Relaxed structures from a DFT study of these cases:
- bis(ethylcyclopentadienyl)ruthenium adsorbed on a full inhibitor layer of 3-hexyne (bound by hexyne → C6H9* + ½ H2; 3.3 per nm²) on bare Mo(110)
- the reaction Ru(EtCp)2 → C14H17Ru* + H* (by C-H scission; Ru(EtCp)2 = bis(ethylcyclopentadienyl)ruthenium) at a full inhibitor layer of 3-hexyne (bound by hexyne → C6H9* + ½ H2; 3.3 per nm²) on bare Mo(110)
- the reaction Ru(EtCp)2 → Ru(EtCp)* + EtCp* (Ru(EtCp)2 = bis(ethylcyclopentadienyl)ruthenium) at a full inhibitor layer of 3-hexyne (bound by hexyne → C6H9* + ½ H2; 3.3 per nm²) on bare Mo(110)
- bis(ethylcyclopentadienyl)ruthenium adsorbed on a full inhibitor layer of 3-hexyne (bound by hexyne → C6H9* + ½ H2; 3.3 per nm²), less one molecule per cell, on bare Mo(110)
- the reaction Ru(EtCp)2 → C14H17Ru* + H* (by C-H scission; Ru(EtCp)2 = bis(ethylcyclopentadienyl)ruthenium) at a full inhibitor layer of 3-hexyne (bound by hexyne → C6H9* + ½ H2; 3.3 per nm²), less one molecule per cell, on bare Mo(110)
- the reaction Ru(EtCp)2 → Ru(EtCp)* + EtCp* (Ru(EtCp)2 = bis(ethylcyclopentadienyl)ruthenium) at a full inhibitor layer of 3-hexyne (bound by hexyne → C6H9* + ½ H2; 3.3 per nm²), less one molecule per cell, on bare Mo(110)

They can include metastable forms and reference structures, such as a clean host or a free molecule. Learned potentials proposed many of the starting structures, and made any amorphous part.

A slab (C44H63Mo88Ru), relaxed in r2SCAN+rVV10 with the first 44 atoms held:
196
Lattice="12.9631 0 0 -6.1003 11.8623 0 0 0 30" pbc="T T F"
Mo 6.482 0 6
Mo 9.15 0.539 6
Mo 11.819 1.078 6
Mo 1.525 1.618 6
Mo 4.194 2.157 6
Mo 6.863 2.696 6
Mo 9.532 3.235 6
Mo -0.762 3.774 6
Mo 1.906 4.314 6
Mo 4.575 4.853 6
Mo 7.244 5.392 6
Mo -3.05 5.931 6
Mo -0.381 6.47 6
Mo 2.288 7.01 6
Mo 4.957 7.549 6
Mo 7.625 8.088 6
Mo -2.669 8.627 6
Mo 0 9.166 6
Mo 2.669 9.706 6
Mo 5.338 10.245 6
Mo -4.957 10.784 6
Mo -2.288 11.323 6
Mo 0 0 8.223
Mo 2.669 0.539 8.223
Mo 5.338 1.078 8.223
Mo 8.007 1.618 8.223
Mo 10.676 2.157 8.223
Mo 0.381 2.696 8.223
Mo 3.05 3.235 8.223
Mo 5.719 3.774 8.223
Mo 8.388 4.314 8.223
Mo -1.906 4.853 8.223
Mo 0.763 5.392 8.223
Mo 3.431 5.931 8.223
Mo 6.1 6.47 8.223
Mo 8.769 7.01 8.223
Mo -1.525 7.549 8.223
Mo 1.144 8.088 8.223
Mo 3.813 8.627 8.223
Mo 6.482 9.166 8.223
Mo -3.813 9.706 8.223
Mo -1.144 10.245 8.223
Mo 1.525 10.784 8.223
Mo 4.194 11.323 8.223
Mo 11.821 1.06 10.41
Mo 6.866 2.702 10.415
Mo 1.898 4.332 10.424
Mo -0.387 6.461 10.448
Mo 7.628 8.062 10.435
Mo -2.705 8.644 10.401
Mo 0.039 9.188 10.433
Mo 6.493 0.01 10.465
Mo 9.142 0.513 10.452
Mo 1.517 1.621 10.484
Mo 4.187 2.165 10.453
Mo 9.531 3.227 10.468
Mo -0.746 3.763 10.466
Mo 4.564 4.856 10.475
Mo 7.237 5.407 10.471
Mo 9.912 5.925 10.478
Mo 2.269 7.009 10.466
Mo 4.95 7.547 10.485
Mo 2.684 9.703 10.469
Mo 5.354 10.249 10.487
Mo -4.958 10.788 10.494
Mo -2.284 11.358 10.451
Mo -1.531 7.69 12.491
Mo -3.851 9.679 12.536
Mo -1.228 10.184 12.55
Mo 10.712 2.143 12.607
Mo 0.38 2.692 12.588
Mo 5.734 3.754 12.615
Mo 8.396 4.251 12.636
Mo 1.224 8.125 12.644
Mo 6.498 9.105 12.633
Mo 4.224 11.291 12.638
Mo 0.085 0.017 12.736
Mo 2.79 0.504 12.728
Mo 5.402 1.147 12.652
Mo 8.047 1.588 12.658
Mo 3.034 3.201 12.661
Mo 0.654 5.485 12.699
Mo 3.465 5.921 12.653
Mo 6.127 6.434 12.659
Mo 8.82 6.966 12.682
Mo 3.794 8.639 12.662
Mo -1.96 4.807 12.775
Mo 1.415 10.784 12.819
C -0.938 6.325 14.04
C 9.084 2.704 14.13
C -2.366 6.515 14.102
C -0.27 11.444 14.147
C 4.064 4.351 14.155
C 5.107 5.309 14.226
C 4.879 9.681 14.211
C 5.741 10.802 14.153
C -1.676 11.685 14.161
C 10.134 3.621 14.326
C 0.381 6.624 14.599
H 0.587 7.74 14.56
C 8.308 1.782 14.909
C 3.492 3.245 14.881
H 8.687 7.164 14.895
C 0.73 10.831 14.978
C 6.729 11.392 14.998
H 2.59 0.294 15.179
H 4.249 2.551 15.237
H 6.645 3.096 15.263
H 1.471 3.855 15.28
C -3.29 6.772 15.269
H 12.603 0.52 15.38
H 8.895 0.986 15.372
H 6.215 6.736 15.38
H 3.61 8.412 15.388
H 1.486 11.514 15.354
C -2.549 11.651 15.4
C 5.721 5.765 15.543
H 7.949 9.662 15.466
H -0.548 2.611 15.563
H -0.424 9.115 15.59
C 4.425 9.134 15.555
H -2.828 10.61 15.573
C 7.175 2.286 15.768
C 2.276 3.303 15.765
C 10.608 3.765 15.771
H 6.533 5.076 15.802
H 9.399 5.832 15.752
H -2.513 8.708 15.806
H -1.816 4.702 15.914
C 0.402 9.73 15.95
H 6.451 1.496 15.976
H 1.909 2.292 15.965
C 0.774 6.207 16.002
H 5.245 8.555 15.993
C 7.463 10.504 15.974
H 11.015 1.653 16.057
H 1.857 6.139 16.113
H 1.268 9.082 16.11
H 3.114 10.753 16.113
C 11.515 2.615 16.185
H 0.349 5.235 16.251
C -2.77 7.767 16.293
H 9.73 3.787 16.427
H 3.892 6.495 16.452
C 3.961 10.207 16.527
H -4.745 11.05 16.536
C 4.106 0.347 16.711
H 4.265 1.423 16.688
H 7.529 2.666 16.738
H 2.473 3.784 16.735
C 4.748 5.87 16.71
H 0.404 6.928 16.742
H 6.769 10.08 16.711
H 4.75 10.934 16.729
H -1.87 7.379 16.774
H 0.118 10.118 16.937
H 4.374 4.884 16.989
H -1.048 11.734 16.961
H -3.518 7.966 17.065
H -1.144 2.709 17.232
H 3.401 0.134 17.52
H 3.65 9.774 17.48
H 5.237 6.309 17.583
H 9.34 1.788 17.687
H 7.193 0.166 17.812
H 7.947 5.584 17.85
C 9.151 1.045 18.446
H 6.336 3.823 18.429
H 8.864 4.188 18.444
H 1.614 8.738 18.413
C 8.018 0.178 18.509
C 8.145 4.961 18.725
C 6.86 4.33 19.245
H 8.615 5.592 19.482
C 1.584 8.725 19.503
C 10.001 0.738 19.552
H 6.183 5.122 19.59
H 0.125 10.309 19.706
C 2.055 11.191 19.655
H 10.938 1.22 19.784
H 0.903 7.93 19.814
H 2.585 8.472 19.86
C 1.136 10.081 20.056
H 5.227 2.083 20.205
Ru 8.062 1.408 20.3
C 3.289 11.543 20.294
C 7.059 3.357 20.365
C 6.138 2.324 20.734
H 1.085 10.031 21.147
H 3.681 11.087 21.191
C 8.122 3.336 21.324
H 8.984 3.985 21.327
C 6.626 1.675 21.91
C 7.858 2.301 22.273
H 6.153 0.854 22.427
H 8.48 2.037 23.115

A slab (C44H63Mo88Ru), relaxed in r2SCAN+rVV10 with the first 44 atoms held:
196
Lattice="12.9631 0 0 -6.1003 11.8623 0 0 0 30" pbc="T T F"
Mo 6.482 0 6
Mo 9.15 0.539 6
Mo 11.819 1.078 6
Mo 1.525 1.618 6
Mo 4.194 2.157 6
Mo 6.863 2.696 6
Mo 9.532 3.235 6
Mo -0.762 3.774 6
Mo 1.906 4.314 6
Mo 4.575 4.853 6
Mo 7.244 5.392 6
Mo -3.05 5.931 6
Mo -0.381 6.47 6
Mo 2.288 7.01 6
Mo 4.957 7.549 6
Mo 7.625 8.088 6
Mo -2.669 8.627 6
Mo 0 9.166 6
Mo 2.669 9.706 6
Mo 5.338 10.245 6
Mo -4.957 10.784 6
Mo -2.288 11.323 6
Mo 0 0 8.223
Mo 2.669 0.539 8.223
Mo 5.338 1.078 8.223
Mo 8.007 1.618 8.223
Mo 10.676 2.157 8.223
Mo 0.381 2.696 8.223
Mo 3.05 3.235 8.223
Mo 5.719 3.774 8.223
Mo 8.388 4.314 8.223
Mo -1.906 4.853 8.223
Mo 0.763 5.392 8.223
Mo 3.431 5.931 8.223
Mo 6.1 6.47 8.223
Mo 8.769 7.01 8.223
Mo -1.525 7.549 8.223
Mo 1.144 8.088 8.223
Mo 3.813 8.627 8.223
Mo 6.482 9.166 8.223
Mo -3.813 9.706 8.223
Mo -1.144 10.245 8.223
Mo 1.525 10.784 8.223
Mo 4.194 11.323 8.223
Mo 9.143 0.514 10.45
Mo 11.823 1.061 10.408
Mo 6.865 2.703 10.414
Mo 1.898 4.332 10.423
Mo -0.388 6.461 10.448
Mo 7.627 8.061 10.436
Mo -2.705 8.644 10.4
Mo 0.038 9.188 10.433
Mo 6.492 0.011 10.462
Mo 1.516 1.621 10.483
Mo 4.187 2.165 10.452
Mo 9.532 3.228 10.467
Mo -0.746 3.764 10.465
Mo 4.564 4.856 10.475
Mo 7.237 5.406 10.472
Mo 9.911 5.925 10.478
Mo 2.268 7.009 10.465
Mo 4.95 7.547 10.485
Mo 2.683 9.704 10.468
Mo 5.354 10.249 10.487
Mo -4.958 10.787 10.493
Mo -2.285 11.358 10.452
Mo -1.532 7.69 12.491
Mo -3.851 9.679 12.536
Mo -1.231 10.186 12.549
Mo 8.05 1.585 12.649
Mo 10.719 2.144 12.602
Mo 0.381 2.693 12.588
Mo 5.735 3.756 12.618
Mo 8.396 4.248 12.638
Mo 1.222 8.126 12.644
Mo 6.496 9.104 12.635
Mo 4.224 11.291 12.635
Mo 0.086 0.017 12.735
Mo 2.79 0.503 12.729
Mo 5.402 1.147 12.651
Mo 3.033 3.201 12.657
Mo 0.652 5.485 12.699
Mo 3.462 5.922 12.651
Mo 6.125 6.433 12.661
Mo 8.82 6.965 12.683
Mo 3.794 8.64 12.662
Mo -1.961 4.809 12.778
Mo 1.415 10.783 12.814
C -0.938 6.329 14.04
C 9.098 2.689 14.12
C -2.367 6.516 14.103
C -0.269 11.442 14.143
C 4.057 4.352 14.152
C 5.095 5.315 14.227
C 4.875 9.687 14.212
C 5.744 10.802 14.152
C -1.673 11.691 14.165
C 10.134 3.619 14.327
C 0.382 6.62 14.603
H 0.598 7.733 14.567
C 8.328 1.757 14.892
C 3.49 3.243 14.877
H 8.684 7.159 14.895
C 0.729 10.82 14.971
C 6.732 11.394 14.997
H 2.596 0.282 15.194
H 4.251 2.553 15.231
H 8.921 0.962 15.347
H 6.714 3.114 15.294
H 1.47 3.854 15.278
C -3.289 6.778 15.27
H 1.495 11.498 15.335
H 12.602 0.519 15.386
H 6.213 6.723 15.4
H 3.586 8.434 15.379
H 7.979 9.679 15.448
C -2.535 11.656 15.413
H -0.557 2.61 15.565
C 5.693 5.764 15.554
H -0.422 9.103 15.581
C 4.409 9.145 15.553
H -2.798 10.613 15.596
C 7.209 2.261 15.765
C 2.269 3.288 15.757
C 10.597 3.76 15.777
H 6.485 5.058 15.827
H 9.406 5.842 15.765
H -2.52 8.723 15.774
H 6.451 1.495 15.94
H 1.897 2.275 15.934
H -1.833 4.7 15.926
C 0.769 6.195 16.005
H 5.219 8.554 15.994
C 0.388 9.731 15.952
C 7.472 10.502 15.965
H 11.01 1.651 16.068
H 1.851 6.116 16.119
H 1.255 9.095 16.15
H 3.136 10.796 16.096
C 11.509 2.616 16.191
H 0.335 5.225 16.25
C -2.772 7.789 16.278
H 9.717 3.772 16.431
H 3.891 6.573 16.447
C 3.95 10.217 16.53
H -4.752 11.053 16.545
C 4.119 0.372 16.715
H 4.225 1.454 16.695
H 2.462 3.747 16.738
C 4.701 5.89 16.703
H 0.404 6.917 16.747
H 6.779 10.051 16.687
H 7.577 2.569 16.753
H -1.867 7.415 16.762
H 4.756 10.912 16.771
H 4.261 4.921 16.938
H 0.069 10.135 16.922
H -3.518 7.998 17.048
H -1.006 11.81 16.95
H -1.142 2.715 17.235
H 3.44 0.124 17.535
H 7.472 0.101 17.538
H 3.591 9.777 17.464
H 7.857 4.666 17.577
H 5.193 6.265 17.603
H 5.638 3.214 17.907
H 9.629 1.66 17.956
H 9.958 5.672 18.427
C 7.946 0.281 18.491
C 7.92 4.957 18.63
C 9.089 1.111 18.713
H 7.495 5.969 18.686
H 1.254 9.014 18.768
C 5.951 3.263 18.94
H 9.822 4.005 19.016
C 9.38 5.002 19.067
H -0.474 10.79 19.241
C 7.06 4.029 19.432
C 1.429 11.59 19.746
Ru 7.397 1.902 19.822
C 0.841 9.155 19.769
H 0.034 8.432 19.908
C 0.337 10.59 19.95
H 4.49 1.915 19.978
C 5.342 2.576 20.036
C 9.388 1.078 20.111
H 9.478 5.358 20.094
H 1.63 8.928 20.488
H 10.187 1.612 20.603
C 8.43 0.225 20.744
C 7.128 3.802 20.847
H -0.086 10.712 20.951
C 6.073 2.91 21.218
H 7.862 4.221 21.52
H 8.378 0.002 21.801
H 5.875 2.543 22.214

A slab (C30H45Mo88), relaxed in r2SCAN+rVV10 with the first 44 atoms held:
163
Lattice="12.9631 0 0 -6.1003 11.8623 0 0 0 25" pbc="T T F"
Mo 6.482 0 6
Mo 9.15 0.539 6
Mo 11.819 1.078 6
Mo 1.525 1.618 6
Mo 4.194 2.157 6
Mo 6.863 2.696 6
Mo 9.532 3.235 6
Mo -0.762 3.774 6
Mo 1.906 4.314 6
Mo 4.575 4.853 6
Mo 7.244 5.392 6
Mo -3.05 5.931 6
Mo -0.381 6.47 6
Mo 2.288 7.01 6
Mo 4.957 7.549 6
Mo 7.625 8.088 6
Mo -2.669 8.627 6
Mo 0 9.166 6
Mo 2.669 9.706 6
Mo 5.338 10.245 6
Mo -4.957 10.784 6
Mo -2.288 11.323 6
Mo 0 0 8.223
Mo 2.669 0.539 8.223
Mo 5.338 1.078 8.223
Mo 8.007 1.618 8.223
Mo 10.676 2.157 8.223
Mo 0.381 2.696 8.223
Mo 3.05 3.235 8.223
Mo 5.719 3.774 8.223
Mo 8.388 4.314 8.223
Mo -1.906 4.853 8.223
Mo 0.763 5.392 8.223
Mo 3.431 5.931 8.223
Mo 6.1 6.47 8.223
Mo 8.769 7.01 8.223
Mo -1.525 7.549 8.223
Mo 1.144 8.088 8.223
Mo 3.813 8.627 8.223
Mo 6.482 9.166 8.223
Mo -3.813 9.706 8.223
Mo -1.144 10.245 8.223
Mo 1.525 10.784 8.223
Mo 4.194 11.323 8.223
Mo 11.821 1.061 10.412
Mo 6.866 2.701 10.416
Mo 1.897 4.332 10.425
Mo -0.387 6.461 10.448
Mo 7.628 8.062 10.434
Mo -2.704 8.645 10.4
Mo 0.039 9.188 10.432
Mo 6.493 0.011 10.465
Mo 9.142 0.515 10.454
Mo 1.516 1.62 10.486
Mo 4.187 2.165 10.453
Mo 9.53 3.227 10.471
Mo -0.747 3.763 10.467
Mo 4.564 4.856 10.473
Mo 7.237 5.405 10.471
Mo 9.912 5.924 10.478
Mo 2.27 7.01 10.464
Mo 4.951 7.547 10.485
Mo 2.684 9.704 10.468
Mo 5.354 10.249 10.488
Mo -4.959 10.787 10.494
Mo -2.284 11.357 10.451
Mo -1.531 7.692 12.487
Mo -3.852 9.68 12.535
Mo -1.227 10.186 12.55
Mo 10.716 2.145 12.612
Mo 0.38 2.692 12.59
Mo 5.735 3.752 12.616
Mo 8.395 4.248 12.641
Mo 1.223 8.127 12.645
Mo 6.496 9.104 12.634
Mo 4.222 11.288 12.637
Mo 0.083 0.018 12.741
Mo 2.791 0.504 12.728
Mo 5.402 1.146 12.653
Mo 8.047 1.587 12.665
Mo 3.033 3.201 12.658
Mo 0.653 5.491 12.697
Mo 3.467 5.921 12.652
Mo 6.127 6.432 12.657
Mo 8.818 6.966 12.68
Mo 3.794 8.638 12.662
Mo -1.962 4.807 12.777
Mo 1.415 10.781 12.812
C -0.941 6.323 14.036
C 9.091 2.7 14.136
C -2.369 6.52 14.095
C 4.06 4.353 14.155
C 5.108 5.305 14.226
C 4.873 9.678 14.216
C 5.739 10.797 14.154
C -0.264 11.447 14.151
C -1.67 11.68 14.163
C 10.132 3.626 14.333
C 0.376 6.646 14.589
H 0.553 7.768 14.552
C 8.339 1.761 14.917
C 3.482 3.246 14.876
H 8.687 7.18 14.886
C 0.743 10.833 14.971
C 6.719 11.4 15.001
H 2.597 0.307 15.174
H 4.235 2.549 15.231
H 6.613 2.981 15.332
H 1.459 3.855 15.268
C -3.289 6.791 15.26
H 1.518 11.514 15.308
H 12.571 0.521 15.391
H 8.95 0.969 15.352
H 6.211 6.726 15.393
H 3.607 8.402 15.388
C -2.546 11.657 15.399
C 5.742 5.741 15.542
H 7.971 9.692 15.459
H -0.594 2.567 15.598
C 4.419 9.126 15.558
H -2.834 10.62 15.577
H -0.418 9.154 15.675
C 7.241 2.241 15.834
C 2.263 3.305 15.757
C 10.601 3.784 15.78
H 6.574 5.063 15.76
H 9.401 5.859 15.756
H -2.493 8.727 15.755
H -1.8 4.71 15.903
H 1.898 2.294 15.959
C 0.79 6.228 15.985
H 5.24 8.548 15.996
C 0.439 9.755 15.978
C 7.466 10.519 15.973
H 10.945 1.673 16.144
H 1.875 6.158 16.077
H 1.295 9.088 16.105
H 3.128 10.762 16.11
H 6.601 1.417 16.152
C 11.476 2.623 16.228
H 0.37 5.255 16.239
C -2.76 7.8 16.264
H 9.722 3.84 16.434
H 3.935 6.428 16.53
C 3.951 10.193 16.539
H -4.755 11.076 16.543
C 4.115 0.355 16.705
H 4.297 1.426 16.669
H 7.65 2.707 16.743
H 2.456 3.789 16.726
C 4.797 5.793 16.736
H 0.432 6.947 16.732
H 6.779 10.072 16.703
H -1.862 7.413 16.751
H 4.753 10.894 16.773
H 4.429 4.795 16.977
H -3.503 8.025 17.032
H 0.221 10.174 16.969
H -1.048 11.726 16.96
H -1.168 2.75 17.266
H 3.405 0.166 17.514
H 3.603 9.74 17.471
H 5.309 6.19 17.616

A slab (C30H45Mo88), relaxed in r2SCAN+rVV10 with the first 44 atoms held:
163
Lattice="12.9631 0 0 -6.1003 11.8623 0 0 0 25" pbc="T T F"
Mo 6.482 0 6
Mo 9.15 0.539 6
Mo 11.819 1.078 6
Mo 1.525 1.618 6
Mo 4.194 2.157 6
Mo 6.863 2.696 6
Mo 9.532 3.235 6
Mo -0.762 3.774 6
Mo 1.906 4.314 6
Mo 4.575 4.853 6
Mo 7.244 5.392 6
Mo -3.05 5.931 6
Mo -0.381 6.47 6
Mo 2.288 7.01 6
Mo 4.957 7.549 6
Mo 7.625 8.088 6
Mo -2.669 8.627 6
Mo 0 9.166 6
Mo 2.669 9.706 6
Mo 5.338 10.245 6
Mo -4.957 10.784 6
Mo -2.288 11.323 6
Mo 0 0 8.223
Mo 2.669 0.539 8.223
Mo 5.338 1.078 8.223
Mo 8.007 1.618 8.223
Mo 10.676 2.157 8.223
Mo 0.381 2.696 8.223
Mo 3.05 3.235 8.223
Mo 5.719 3.774 8.223
Mo 8.388 4.314 8.223
Mo -1.906 4.853 8.223
Mo 0.763 5.392 8.223
Mo 3.431 5.931 8.223
Mo 6.1 6.47 8.223
Mo 8.769 7.01 8.223
Mo -1.525 7.549 8.223
Mo 1.144 8.088 8.223
Mo 3.813 8.627 8.223
Mo 6.482 9.166 8.223
Mo -3.813 9.706 8.223
Mo -1.144 10.245 8.223
Mo 1.525 10.784 8.223
Mo 4.194 11.323 8.223
Mo 11.817 1.052 10.41
Mo 4.193 2.16 10.436
Mo 6.868 2.713 10.417
Mo 1.905 4.326 10.423
Mo 2.278 7.016 10.445
Mo 7.635 8.073 10.428
Mo -2.694 8.634 10.411
Mo -0.007 9.181 10.443
Mo 6.495 0.002 10.479
Mo 9.127 0.521 10.451
Mo 1.521 1.611 10.471
Mo 9.534 3.233 10.464
Mo -0.751 3.762 10.473
Mo 4.567 4.858 10.464
Mo 7.241 5.402 10.453
Mo -3.042 5.93 10.469
Mo -0.38 6.472 10.47
Mo 4.961 7.551 10.478
Mo 2.679 9.703 10.477
Mo 5.343 10.248 10.474
Mo -4.952 10.781 10.481
Mo -2.282 11.34 10.469
Mo 5.392 1.176 12.626
Mo 10.698 2.155 12.583
Mo 0.394 2.666 12.596
Mo 3.013 3.206 12.646
Mo 5.718 3.771 12.61
Mo 0.715 5.366 12.637
Mo 3.471 5.943 12.626
Mo 8.741 7.004 12.585
Mo -1.529 7.539 12.614
Mo 6.472 9.144 12.643
Mo -3.85 9.623 12.553
Mo -1.229 10.142 12.586
Mo 4.188 11.303 12.626
Mo 0.072 0.033 12.703
Mo 2.779 0.494 12.718
Mo 8.046 1.644 12.659
Mo 8.446 4.346 12.652
Mo 6.118 6.445 12.654
Mo 1.235 8.099 12.664
Mo 3.83 8.648 12.669
Mo -1.877 4.833 12.781
Mo 1.404 10.81 12.813
C 9.055 2.836 14.13
C 4.033 4.372 14.145
C 0.082 7.001 14.082
C 5.706 10.893 14.147
C -0.291 11.569 14.144
C -1.708 11.689 14.114
C 5.096 5.304 14.24
C 4.914 9.721 14.222
C 10.289 3.513 14.338
C -0.978 6.087 14.318
H 2.441 0.238 14.916
C 8.306 1.887 14.903
C 3.302 3.359 14.871
C 0.997 7.758 14.882
C 0.68 11.079 15.04
C 6.618 11.588 14.997
H 1.608 11.653 15.052
H 6.492 3.029 15.192
H 0.63 8.726 15.174
H 12.404 0.72 15.309
H 3.945 2.588 15.283
H 1.433 4.376 15.291
C -2.682 11.673 15.267
H 8.936 1.151 15.415
H 2.532 6.363 15.499
H 3.932 8.278 15.462
H -2.934 10.631 15.481
H 11.177 2.121 15.636
H 6.742 5.253 15.584
C 5.745 5.705 15.566
H 5.929 6.785 15.551
H -2.311 8.122 15.601
C 4.57 9.158 15.587
C 10.96 3.197 15.679
C 2.087 3.619 15.731
H -1.032 3.687 15.715
H -2.48 5.563 15.72
C -1.538 6.099 15.741
H 7.848 9.932 15.659
C 7.147 2.356 15.751
H 1.496 2.702 15.835
C 1.815 7.062 15.934
H 2.982 10.535 16.031
H 6.549 1.508 16.083
H 5.493 8.793 16.051
C 7.365 10.828 16.064
C -1.798 7.481 16.328
H -0.87 5.554 16.417
H -0.645 9.994 16.351
C 0.33 10.482 16.372
H 4.676 1.155 16.455
H 2.365 7.779 16.545
C 3.895 10.173 16.498
C 3.8 0.522 16.578
H 7.485 2.893 16.647
H 1.176 6.485 16.616
H -0.875 7.974 16.628
H -4.843 11.442 16.551
H 2.359 3.957 16.742
H 1.069 9.767 16.735
H 4.543 11.035 16.672
C 5.004 5.324 16.842
H 2.986 1.15 16.942
H 4.878 4.242 16.911
H 9.462 4.277 16.865
H 4.016 5.78 16.892
H 6.679 10.5 16.855
C 10.16 3.445 16.967
H 0.281 11.281 17.123
H 9.579 2.567 17.246
H -2.435 7.392 17.212
H -2.072 11.652 17.352
H 3.642 9.733 17.466
H 5.574 5.655 17.713
H 10.833 3.675 17.795

A slab (C44H63Mo88Ru), relaxed in r2SCAN+rVV10 with the first 44 atoms held:
196
Lattice="12.9631 0 0 -6.1003 11.8623 0 0 0 30" pbc="T T F"
Mo 6.482 0 6
Mo 9.15 0.539 6
Mo 11.819 1.078 6
Mo 1.525 1.618 6
Mo 4.194 2.157 6
Mo 6.863 2.696 6
Mo 9.532 3.235 6
Mo -0.762 3.774 6
Mo 1.906 4.314 6
Mo 4.575 4.853 6
Mo 7.244 5.392 6
Mo -3.05 5.931 6
Mo -0.381 6.47 6
Mo 2.288 7.01 6
Mo 4.957 7.549 6
Mo 7.625 8.088 6
Mo -2.669 8.627 6
Mo 0 9.166 6
Mo 2.669 9.706 6
Mo 5.338 10.245 6
Mo -4.957 10.784 6
Mo -2.288 11.323 6
Mo 0 0 8.223
Mo 2.669 0.539 8.223
Mo 5.338 1.078 8.223
Mo 8.007 1.618 8.223
Mo 10.676 2.157 8.223
Mo 0.381 2.696 8.223
Mo 3.05 3.235 8.223
Mo 5.719 3.774 8.223
Mo 8.388 4.314 8.223
Mo -1.906 4.853 8.223
Mo 0.763 5.392 8.223
Mo 3.431 5.931 8.223
Mo 6.1 6.47 8.223
Mo 8.769 7.01 8.223
Mo -1.525 7.549 8.223
Mo 1.144 8.088 8.223
Mo 3.813 8.627 8.223
Mo 6.482 9.166 8.223
Mo -3.813 9.706 8.223
Mo -1.144 10.245 8.223
Mo 1.525 10.784 8.223
Mo 4.194 11.323 8.223
Mo 9.126 0.527 10.437
Mo 11.817 1.056 10.401
Mo 4.196 2.157 10.43
Mo 6.868 2.717 10.412
Mo 1.91 4.326 10.402
Mo 2.283 7.022 10.437
Mo 7.641 8.07 10.449
Mo -2.693 8.612 10.439
Mo -0.021 9.177 10.443
Mo 6.489 0.003 10.471
Mo 1.521 1.61 10.456
Mo 9.538 3.245 10.465
Mo -0.747 3.768 10.474
Mo 4.566 4.86 10.458
Mo 7.245 5.408 10.46
Mo -3.02 5.941 10.514
Mo -0.375 6.473 10.489
Mo 4.96 7.56 10.477
Mo 2.681 9.708 10.467
Mo 5.345 10.254 10.455
Mo -4.954 10.781 10.473
Mo -2.302 11.333 10.467
Mo 5.4 1.178 12.62
Mo 8.041 1.643 12.644
Mo 10.691 2.165 12.57
Mo 0.403 2.662 12.578
Mo 3.027 3.19 12.6
Mo 5.737 3.774 12.619
Mo 8.45 4.349 12.644
Mo 0.719 5.372 12.614
Mo 3.465 5.928 12.61
Mo 1.238 8.108 12.61
Mo -3.812 9.64 12.585
Mo -1.2 10.167 12.577
Mo 4.181 11.316 12.602
Mo 0.076 0.037 12.661
Mo 2.79 0.484 12.711
Mo 6.081 6.444 12.651
Mo 8.75 7.023 12.689
Mo 3.829 8.675 12.662
Mo 6.443 9.167 12.68
Mo -1.83 4.812 12.827
Mo -1.562 7.546 12.793
Mo 1.401 10.836 12.827
H 7.066 7.664 13.752
C 9.048 2.832 14.105
C 4.007 4.337 14.114
C 0.201 7.053 14.121
C 5.688 10.98 14.136
C -0.288 11.561 14.136
C -1.705 11.711 14.115
C 4.891 9.813 14.24
C 5.047 5.29 14.257
C 10.303 3.467 14.355
C -0.697 5.977 14.371
C -3.383 8.09 14.546
H -2.292 8.248 14.747
H -3.787 9.137 14.668
C 3.332 3.263 14.814
C 1.286 7.649 14.828
C 8.261 1.897 14.865
C 6.562 11.76 14.948
H 2.46 0.213 14.968
H 12.329 0.913 15.135
H 1.368 4.084 15.148
H 1.191 8.694 15.077
C 0.663 11.043 15.058
H 4.023 2.535 15.226
H 6.692 3.319 15.212
H 3.135 6.587 15.295
C -2.647 11.689 15.301
H 1.463 11.725 15.316
H 8.854 1.136 15.381
H 8.085 6.783 15.463
H -2.859 10.645 15.539
H 10.918 1.888 15.599
C 2.066 3.391 15.624
C 5.557 5.687 15.643
H 3.922 8.433 15.564
C 4.551 9.319 15.632
H 6.3 1.687 15.748
H 1.558 2.421 15.686
C 7.103 2.42 15.678
C 10.913 2.983 15.676
H -1.006 3.28 15.732
H 6.632 5.477 15.668
H 5.475 6.775 15.725
C 2.176 6.851 15.745
C 9.013 7.277 15.75
C -0.921 5.716 15.862
H -0.591 9.519 15.931
H -5.161 10.234 15.853
H -1.888 5.246 15.969
H 1.704 5.916 16.04
H -3.245 6.476 15.951
H 2.92 10.656 16.047
H 5.486 8.999 16.106
C -5.674 11.161 16.112
H -0.198 4.965 16.199
C 0.191 10.219 16.227
H -1.376 7.762 16.402
C 3.863 10.362 16.502
H -4.945 11.849 16.542
C 3.836 0.546 16.609
H 4.858 0.915 16.593
H 4.477 11.259 16.607
H 7.398 2.685 16.703
H 2.245 3.737 16.655
H 2.394 7.413 16.659
H 0.992 9.651 16.703
H 3.182 1.388 16.822
C -0.857 6.902 16.815
H 5.06 3.954 16.866
H 9.666 4.281 16.936
C 4.911 5.035 16.861
H 3.84 5.225 16.907
H 6.59 10.916 16.919
C 10.17 3.312 16.975
H 0.157 7.217 17.045
C 8.714 8.074 16.998
H -0.22 10.873 17.004
H 9.41 2.564 17.194
H 6.593 7.485 17.373
H -2.351 11.712 17.444
H -2.397 9.266 17.452
H 3.66 9.967 17.501
C 7.434 8.103 17.644
C -3.427 9.035 17.678
H 10.869 3.323 17.815
H 5.364 5.438 17.77
H -1.359 6.654 17.75
H 7.749 4.428 18.358
C 7.454 9.087 18.679
C -4.206 9.67 18.694
H -2.46 5.111 18.888
Ru 8.901 7.555 19.158
H 6.63 9.352 19.323
C 7.662 4.493 19.446
H -3.866 10.45 19.359
C 9.971 5.705 19.611
H 7.252 2.37 19.667
H 6.633 4.794 19.658
H 8.958 2.797 19.844
C 8.591 5.544 19.963
C 7.939 3.121 20.063
H -1.425 7.127 20.347
C -2.443 6.77 20.387
C 8.301 6.515 20.974
H 7.824 3.15 21.149
C -3.479 7.273 21.232
H 7.341 6.652 21.45
H -3.385 8.083 21.939
